Relaxed surfaces of Nb2C (P-31m)

Miller indices refer to the conventional cell with roughly a = 5.4 Å, c = 4.9 Å. A slab's termination, or an adsorbate's site, needn't be the most stable one. Unless it was free, the lattice is the bulk crystal's, which may come from another functional.

A (10-11) slab (12 C and 24 Nb atoms), relaxed in r2SCAN:
36
Lattice="5.4312 0 0 2.7156 6.8273 0 0 0 27.8254" pbc="T T F"
Nb 4.492 6.251 7.603
C 5.447 0.345 8.121
Nb 0.987 2.311 8.136
Nb 7.356 5.207 8.647
C 2.771 3.2 8.726
Nb 3.677 1.233 9.042
C 5.478 6.091 9.386
Nb 4.56 4.067 9.576
Nb 0.936 0.173 10.254
Nb 1.784 2.989 10.823
Nb 6.324 5.917 11.337
C 5.436 3.929 11.618
Nb 4.506 1.963 11.907
C 2.718 6.814 12.22
Nb 3.643 4.828 12.489
C 2.718 2.869 12.771
Nb 1.834 0.893 13.067
Nb 6.345 3.783 13.614
Nb 7.233 6.631 14.211
Nb 3.597 2.694 14.758
C 2.714 0.718 15.055
Nb 4.504 5.586 15.336
C 5.429 3.6 15.605
Nb 0.926 1.623 15.918
C 2.711 6.485 16.208
Nb 1.823 4.497 16.488
Nb 3.647 0.598 17.003
Nb 4.495 3.414 17.572
Nb 3.587 6.347 18.25
C 2.669 4.323 18.44
Nb 1.754 2.354 18.783
C 2.661 0.387 19.1
Nb 6.222 5.207 19.178
Nb 4.444 1.276 19.689
C 5.415 3.242 19.704
Nb 3.655 4.163 20.223

A (11-21) slab (30 C and 60 Nb atoms), relaxed in r2SCAN:
90
Lattice="7.3476 0 0 -2.651 14.454 0 0 0 26.6835" pbc="T T F"
C -2.57 14.395 7.829
C 0.387 3.867 8.442
C -0.954 10.945 8.429
Nb -1.082 13.087 8.377
C 1.027 13.373 8.391
Nb 0.25 5.993 8.503
C 2.365 6.218 8.498
Nb 2.144 8.36 8.531
Nb 3.418 1.056 8.638
Nb 5.607 3.772 8.641
Nb 4.241 10.76 8.583
Nb 0.555 1.711 8.765
Nb 4.489 6.419 8.824
Nb -0.732 8.853 8.836
Nb 3.146 13.589 8.767
Nb 2.481 4.102 8.949
Nb 1.143 11.257 8.943
C 4.037 2.768 9.734
C 2.701 9.987 9.806
Nb 5.563 1.495 10.732
Nb -1.139 11.15 10.748
Nb 0.859 13.545 10.733
Nb 0.209 3.941 10.774
Nb 2.187 6.346 10.79
Nb 4.235 8.713 10.787
C 0.379 1.744 10.916
C 3.06 13.771 10.913
C 4.372 6.544 10.95
C -0.946 8.956 10.955
Nb -2.112 14.017 11.148
Nb 2.527 1.943 11.174
Nb 4.565 4.393 11.188
Nb -0.808 6.773 11.152
Nb 1.208 9.148 11.19
Nb 3.254 11.622 11.176
C 0.68 5.558 12.19
C -0.648 12.782 12.15
Nb 0.177 1.909 13.106
Nb 4.169 6.704 13.133
Nb -1.141 9.145 13.126
Nb 2.848 13.937 13.092
Nb 2.185 4.297 13.181
Nb 0.864 11.529 13.155
C 2.349 2.123 13.334
C 4.355 4.536 13.35
C 3.03 11.763 13.333
C 1.023 9.35 13.35
Nb 4.519 2.362 13.502
Nb 3.189 9.584 13.529
Nb -0.821 4.75 13.577
Nb 1.205 7.176 13.592
Nb -2.153 11.968 13.558
Nb -0.117 14.409 13.55
C 6.024 1.101 14.494
C 4.701 8.331 14.533
Nb 2.139 2.266 15.495
Nb 4.177 4.716 15.509
Nb -1.183 7.096 15.536
Nb 0.799 9.491 15.508
Nb 2.845 11.965 15.493
Nb -2.487 14.34 15.532
C 2.332 0.115 15.733
C 4.998 12.157 15.729
C 6.325 4.915 15.768
C 0.993 7.342 15.77
Nb 4.516 0.312 15.894
Nb 6.495 2.718 15.91
Nb 5.192 9.963 15.935
Nb -0.183 12.399 15.896
Nb 1.141 5.164 15.952
Nb 3.193 7.568 15.95
C 2.667 3.891 16.949
C 1.351 11.126 16.878
Nb 4.223 2.557 17.734
Nb 2.91 9.856 17.74
Nb 4.785 12.26 17.847
Nb 2.215 0.24 17.86
Nb 6.148 4.948 17.918
Nb 0.907 7.524 17.916
Nb 1.097 2.887 18.043
Nb 3.286 5.603 18.045
Nb -0.189 10.352 18.1
C 4.339 0.441 18.186
Nb 6.454 0.666 18.18
C 6.317 2.792 18.242
Nb 1.909 12.753 18.152
C 3.025 7.739 18.292
Nb 5.135 8.026 18.306
C 5.007 10.168 18.255
C -0.725 6.718 18.855

A (10-10) slab (18 C and 36 Nb atoms), relaxed in r2SCAN:
54
Lattice="5.4312 0 0 0 9.8971 0 0 0 28.8907" pbc="T T F"
C 0 0 7.502
Nb 1.728 1.094 7.596
Nb 3.703 8.803 7.596
C 2.731 2.497 8.889
C 2.701 7.4 8.889
Nb 4.473 1.261 9.008
Nb 0.958 8.636 9.008
Nb 1.005 3.657 9.086
Nb 4.426 6.24 9.086
C 5.423 2.497 10.522
Nb 3.617 3.738 10.47
Nb 1.814 6.16 10.47
C 0.008 7.4 10.522
Nb 1.793 1.214 10.56
Nb 3.638 8.683 10.56
C 2.716 0 12.115
Nb 4.563 1.245 12.085
Nb 0.887 3.725 12.099
C 2.716 4.949 12.094
Nb 4.545 6.173 12.099
Nb 0.869 8.652 12.085
Nb 1.797 1.229 13.682
C 5.428 2.479 13.661
Nb 3.63 3.72 13.686
Nb 1.802 6.177 13.686
C 0.004 7.418 13.661
Nb 3.634 8.668 13.682
Nb 4.517 1.228 15.205
C 2.719 2.47 15.23
Nb 0.918 3.719 15.208
Nb 4.513 6.178 15.208
C 2.712 7.427 15.23
Nb 0.914 8.669 15.205
C 0 0 16.796
Nb 1.829 1.224 16.792
Nb 3.584 3.704 16.806
C 0 4.949 16.776
Nb 1.847 6.194 16.806
Nb 3.602 8.673 16.792
Nb 0.922 3.735 18.331
Nb 4.509 6.162 18.331
Nb 4.53 1.211 18.421
C 2.724 2.451 18.369
C 2.707 7.446 18.369
Nb 0.901 8.686 18.421
Nb 1.71 1.291 19.805
Nb 3.721 8.606 19.805
Nb 3.674 3.687 19.882
Nb 1.758 6.21 19.882
C 5.416 2.452 20.002
C 0.015 7.445 20.002
Nb 0.988 3.855 21.295
Nb 4.444 6.042 21.295
C 2.716 4.949 21.389

A (11-22) slab (18 C and 36 Nb atoms), relaxed in r2SCAN:
54
Lattice="7.3476 0 0 0 9.4071 0 0 0 24.5721" pbc="T T F"
Nb 6.17 0 7.559
C 0.35 1.552 7.613
Nb 6.219 3.124 7.613
Nb 6.219 6.283 7.613
C 0.35 7.855 7.613
C 4.018 0 7.832
Nb 1.786 0 8.075
Nb 1.768 3.082 8.154
Nb 1.768 6.325 8.154
Nb 4.107 1.61 9.168
Nb 4.18 4.704 9.248
Nb 4.107 7.797 9.168
C 1.994 4.704 9.516
C 5.679 3.126 9.597
C 5.679 6.281 9.597
Nb 7.164 1.548 9.858
Nb 7.175 4.704 9.877
Nb 7.164 7.859 9.858
Nb 2.167 0 11.022
Nb 2.155 3.118 11.076
Nb 2.155 6.29 11.076
C 3.658 1.564 11.349
C 3.658 7.843 11.349
C 7.331 0 11.392
Nb 5.13 0 11.67
Nb 5.186 3.11 11.675
Nb 5.186 6.297 11.675
Nb 0.155 1.594 12.897
Nb 0.21 4.704 12.902
Nb 0.155 7.813 12.897
C 1.682 3.14 13.223
C 5.356 4.704 13.18
C 1.682 6.267 13.223
Nb 3.186 1.586 13.496
Nb 3.186 7.821 13.496
Nb 3.173 4.704 13.551
Nb 5.513 0 14.695
Nb 5.524 3.155 14.714
Nb 5.524 6.252 14.714
C 7.009 1.578 14.975
C 7.009 7.829 14.975
C 3.347 0 15.056
Nb 1.16 0 15.324
Nb 1.233 3.094 15.404
Nb 1.233 6.314 15.404
Nb 3.572 1.622 16.418
Nb 3.572 7.785 16.418
Nb 3.554 4.704 16.497
C 1.323 4.704 16.74
Nb 6.469 1.579 16.959
C 4.99 3.152 16.959
Nb 6.518 4.704 17.013
C 4.99 6.255 16.959
Nb 6.469 7.828 16.959

A (20-21) slab (15 C and 30 Nb atoms), relaxed in r2SCAN:
45
Lattice="5.4312 0 0 2.7156 10.958 0 0 0 25.0867" pbc="T T F"
Nb 7.218 8.37 7.635
C 5.369 9.242 7.938
Nb 6.409 5.441 8.031
Nb 1.654 2.471 8.253
C 2.756 6.521 8.258
C 5.389 3.583 8.53
Nb 3.746 10.419 8.556
Nb 4.575 7.523 8.867
Nb 3.644 4.696 9.171
Nb 4.634 1.853 9.616
Nb 6.39 9.801 9.832
C 2.732 2.89 10.02
Nb 1.786 6.914 10.326
C 2.736 10.941 10.388
Nb 6.343 4.018 10.605
C 5.448 8.033 10.801
Nb 1.872 1.083 10.914
Nb 3.651 9.144 11.307
Nb 4.508 6.245 11.689
Nb 3.588 3.359 11.976
C 2.709 7.389 12.225
Nb 4.528 0.402 12.357
C 5.431 4.47 12.543
Nb 6.335 8.537 12.73
C 2.722 1.55 12.862
Nb 1.844 5.58 13.111
Nb 0.923 2.694 13.398
Nb 4.496 10.753 13.78
Nb 3.559 7.856 14.173
C 5.415 0.906 14.286
Nb 4.519 4.921 14.481
C 5.411 8.956 14.699
Nb 3.645 2.025 14.76
C 2.699 6.049 15.066
Nb 7.188 10.096 15.255
Nb 6.228 7.086 15.47
Nb 1.787 4.243 15.915
Nb 0.856 1.416 16.22
Nb 4.401 9.478 16.53
C 5.473 5.356 16.556
C 2.675 2.418 16.829
Nb 3.777 6.468 16.834
Nb 4.453 3.498 17.055
C 2.778 10.655 17.148
Nb 3.644 0.569 17.452

A (2-1-12) slab (18 C and 36 Nb atoms), relaxed in r2SCAN:
54
Lattice="7.3476 0 0 0 9.4071 0 0 0 26.948" pbc="T T F"
Nb 0.273 0 7.657
C 4.047 0 8.826
Nb 2.551 1.483 8.757
C 0.387 1.666 8.846
C 0.387 7.741 8.846
Nb 2.551 7.924 8.757
Nb 5.599 1.47 9.258
Nb 5.599 7.937 9.258
Nb 5.402 4.704 9.39
Nb 0.509 3.167 10.388
Nb 0.509 6.24 10.388
Nb 0.494 0 10.493
C 1.997 4.704 10.64
C 5.667 3.14 10.701
C 5.667 6.267 10.701
Nb 3.455 3.125 10.988
Nb 3.455 6.282 10.988
Nb 3.452 0 11.073
Nb 5.846 1.613 12.223
Nb 5.876 4.704 12.244
Nb 5.846 7.794 12.223
C 3.672 1.566 12.549
C 3.672 7.841 12.549
C 7.33 0 12.576
Nb 1.508 1.584 12.884
Nb 1.454 4.704 12.895
Nb 1.508 7.823 12.884
Nb 3.886 0 14.053
Nb 3.833 3.12 14.064
Nb 3.833 6.287 14.064
C 1.668 3.138 14.399
C 5.358 4.704 14.372
C 1.668 6.269 14.399
Nb 6.811 0 14.704
Nb 6.842 3.09 14.725
Nb 6.842 6.317 14.725
Nb 1.888 4.704 15.875
Nb 1.885 1.579 15.96
Nb 1.885 7.829 15.96
C 7.021 1.564 16.247
C 7.021 7.844 16.247
C 3.343 0 16.308
Nb 4.846 4.704 16.455
Nb 4.832 1.537 16.56
Nb 4.832 7.871 16.56
Nb 7.286 0 17.558
Nb 7.089 3.234 17.69
Nb 7.089 6.174 17.69
C 4.953 3.037 18.102
C 1.293 4.704 18.122
C 4.953 6.37 18.102
Nb 2.789 3.221 18.191
Nb 2.789 6.186 18.191
Nb 5.067 4.704 19.291

A (21-31) slab (21 C and 42 Nb atoms), relaxed in r2SCAN:
63
Lattice="7.3476 0 0 2.6892 10.2835 0 0 0 26.782" pbc="T T F"
Nb 2.315 8.366 7.708
C 2.354 6.259 8.024
Nb 7.586 5.95 8.097
Nb 4.457 6.444 8.334
C 7.718 3.932 8.525
C 10.019 10.265 8.458
Nb 5.541 3.823 8.674
Nb 2.468 4.3 8.963
Nb 3.44 1.361 9.29
Nb 0.498 1.884 9.308
Nb 4.226 9.265 9.627
C 6.359 9.569 9.662
Nb 8.49 9.84 9.932
C 4.029 3.239 10.066
Nb 2.177 6.97 10.208
C 4.399 7.2 10.321
Nb 6.575 7.536 10.348
Nb 7.526 4.598 10.741
Nb 4.578 5.153 11.045
Nb 5.557 2.249 11.339
C 7.71 2.507 11.416
Nb 2.507 2.757 11.614
C 8.002 6.514 11.717
Nb 6.207 10.205 11.863
C 5.694 0.188 12.009
Nb 0.52 0.435 12.104
Nb 4.17 7.84 12.401
Nb 8.544 8.413 12.692
Nb 2.189 5.516 12.989
C 4.358 5.788 13.117
Nb 6.532 6.05 13.26
C 4.697 9.759 13.391
Nb 7.52 3.183 13.522
C 2.346 3.446 13.665
Nb 4.515 3.718 13.793
Nb 5.508 0.821 14.09
Nb 2.534 1.393 14.381
Nb 6.184 8.798 14.678
C 8.357 9.046 14.773
Nb 3.186 9.313 14.919
C 6.05 2.72 15.065
Nb 4.197 6.477 15.168
C 6.342 6.726 15.366
Nb 8.494 6.984 15.443
Nb 2.125 4.08 15.737
Nb 6.526 4.635 16.041
Nb 7.476 1.698 16.434
C 2.305 2.034 16.461
Nb 4.526 2.264 16.574
C 2.674 5.994 16.716
Nb 8.251 9.678 16.85
C 3.034 9.949 17.12
Nb 5.167 10.253 17.155
Nb 6.206 7.35 17.474
Nb 3.263 7.873 17.492
Nb 4.235 4.934 17.819
Nb 8.51 5.411 18.108
C 6.333 5.302 18.257
C 6.722 9.252 18.324
Nb 2.247 2.79 18.448
Nb 6.465 3.284 18.685
C 4.35 2.975 18.758
Nb 4.389 0.868 19.074
